Relaxed structures from a DFT study of the (10-13) twin boundary in WC-type WC

They can include metastable forms and reference structures, such as a clean host or a free molecule. Learned potentials proposed many of the starting structures, and made any amorphous part.

One form of the boundary (WC), relaxed in r2SCAN:
{"group": "Cmc2_1", "cell": {"a": 2.913, "b": 16.162, "c": 23.151}, "sites": [["C", "4a", 0, 0.0541, 0.2119], ["C", "4a", 0, 0.063, 0.2774], ["C", "4a", 0, 0.1129, 0.3986], ["C", "4a", 0, 0.1169, 0.094], ["C", "4a", 0, 0.1747, 0.5144], ["C", "4a", 0, 0.1788, 0.9781], ["C", "4a", 0, 0.2372, 0.6279], ["C", "4a", 0, 0.2399, 0.8642], ["C", "4a", 0, 0.2922, 0.746], ["C", "4a", 0, 0.4042, 0.3311], ["C", "4a", 0, 0.4108, 0.1659], ["C", "4a", 0, 0.4673, 0.4391], ["C", "4a", 0, 0.4724, 0.0534], ["W", "4a", 0, 0.0165, 0.8675], ["W", "4a", 0, 0.0462, 0.4821], ["W", "4a", 0, 0.1067, 0.596], ["W", "4a", 0, 0.1689, 0.7058], ["W", "4a", 0, 0.1851, 0.1764], ["W", "4a", 0, 0.2452, 0.0597], ["W", "4a", 0, 0.2774, 0.2958], ["W", "4a", 0, 0.3082, 0.9442], ["W", "4a", 0, 0.3392, 0.4086], ["W", "4a", 0, 0.3666, 0.8273], ["W", "4a", 0, 0.4007, 0.5227], ["W", "4a", 0, 0.4619, 0.6386], ["W", "4a", 0, 0.4651, 0.2522]]}

One form of the boundary (WC), relaxed in r2SCAN:
{"group": "Cmc2_1", "cell": {"a": 2.913, "b": 16.162, "c": 25.206}, "sites": [["C", "4a", 0, 0.0121, 0.9638], ["C", "4a", 0, 0.0486, 0.5691], ["C", "4a", 0, 0.0727, 0.8573], ["C", "4a", 0, 0.1121, 0.6715], ["C", "4a", 0, 0.1995, 0.2359], ["C", "4a", 0, 0.2239, 0.2915], ["C", "4a", 0, 0.2441, 0.1366], ["C", "4a", 0, 0.2805, 0.3931], ["C", "4a", 0, 0.3049, 0.0335], ["C", "4a", 0, 0.3423, 0.4986], ["C", "4a", 0, 0.3661, 0.9284], ["C", "4a", 0, 0.4041, 0.6045], ["C", "4a", 0, 0.4276, 0.8253], ["C", "4a", 0, 0.467, 0.7106], ["W", "4a", 0, 0.0154, 0.1477], ["W", "4a", 0, 0.0779, 0.041], ["W", "4a", 0, 0.0813, 0.262], ["W", "4a", 0, 0.1397, 0.9346], ["W", "4a", 0, 0.1529, 0.3645], ["W", "4a", 0, 0.1994, 0.8287], ["W", "4a", 0, 0.2137, 0.4695], ["W", "4a", 0, 0.2756, 0.5742], ["W", "4a", 0, 0.3187, 0.2173], ["W", "4a", 0, 0.3319, 0.6785], ["W", "4a", 0, 0.3706, 0.1103], ["W", "4a", 0, 0.4324, 0.0052], ["W", "4a", 0, 0.4434, 0.2945], ["W", "4a", 0, 0.4941, 0.8999]]}

The cleaved cell (26 C and 26 W atoms, net moment 1.1 μB), relaxed in r2SCAN:
52
Lattice="2.9127 0 0 -1.4563 8.0812 0 0 0 36.1509" pbc="T T F"
W 0.002 4.678 6.413
C 1.458 5.929 6.881
C 0.002 3.35 7.808
W 1.458 7.567 8.084
C 1.458 0.841 8.634
W 1.458 4.583 8.808
W 0.002 2.179 9.552
C 1.458 6.564 9.715
C 0.002 4.228 10.433
W 0.002 7.868 10.606
C 1.458 1.877 11.265
W 1.458 5.5 11.492
C 1.458 7.585 12.225
W 0.002 3.127 12.301
C 0.002 5.219 13.1
W 1.458 0.783 13.212
C 1.458 2.857 13.941
W 1.458 6.504 14.14
C 0.002 0.475 14.854
W 0.002 4.146 14.989
W 1.458 1.756 15.837
C 0.002 6.219 15.787
C 1.458 3.862 16.573
W 1.458 7.492 16.822
C 0.002 1.468 17.453
W 0.002 5.118 17.693
W 1.458 2.758 18.377
C 0.002 7.233 18.516
C 1.458 4.754 19.309
W 0.002 0.591 19.449
C 0.002 7.089 20.031
W 0.002 3.625 20.454
W 1.458 5.953 21.189
C 0.002 1.571 21.279
C 1.458 3.909 22.04
W 1.458 0.289 22.123
C 0.002 6.284 22.847
W 0.002 2.624 23.065
C 0.002 0.546 23.783
W 1.458 5.015 23.892
C 1.458 2.919 24.668
W 0.002 7.354 24.802
C 0.002 5.296 25.536
W 0.002 1.628 25.699
C 1.458 7.61 26.443
W 1.458 4.007 26.546
C 1.458 1.949 27.313
W 0.002 6.339 27.449
C 0.002 4.269 28.153
W 0.002 0.623 28.359
W 1.458 3.058 29.146
C 1.458 1.222 29.738

The cleaved cell (26 C and 26 W atoms, net moment 0.8 μB), relaxed in r2SCAN:
52
Lattice="2.9127 0 0 -1.4563 8.0812 0 0 0 36.1509" pbc="T T F"
C 1.458 1.048 7.068
W 1.458 4.709 7.143
W 0.002 2.148 7.862
C 1.458 6.518 7.854
C 0.002 4.211 8.674
W 0.002 7.812 8.703
C 1.458 1.82 9.551
W 1.458 5.474 9.734
C 1.458 7.541 10.406
W 0.002 3.1 10.563
C 0.002 5.19 11.337
W 1.458 0.728 11.417
C 1.458 2.815 12.182
W 1.458 6.47 12.367
C 0.002 0.436 13.076
W 0.002 4.113 13.227
C 0.002 6.182 14.017
W 1.458 1.714 14.061
C 1.458 3.826 14.806
W 1.458 7.456 15.05
C 0.002 1.432 15.679
W 0.002 5.083 15.925
W 1.458 2.72 16.604
C 0.002 7.198 16.744
C 1.458 4.715 17.537
W 0.002 0.557 17.678
C 0.002 7.056 18.262
W 0.002 3.591 18.685
W 1.458 5.917 19.418
C 0.002 1.541 19.504
W 1.458 0.255 20.346
C 1.458 3.873 20.271
C 0.002 6.246 21.071
W 0.002 2.594 21.296
C 0.002 0.517 21.999
W 1.458 4.972 22.129
C 1.458 2.895 22.908
W 0.002 7.318 23.004
C 0.002 5.246 23.762
W 0.002 1.606 23.921
C 1.458 7.601 24.636
W 1.458 3.969 24.819
C 1.458 1.9 25.54
W 0.002 6.32 25.672
C 0.002 4.252 26.435
W 0.002 0.6 26.537
C 1.458 6.622 27.288
W 1.458 2.933 27.547
C 1.458 0.829 28.127
W 0.002 5.413 28.346
C 0.002 3.518 28.893
W 1.458 7.684 29.083
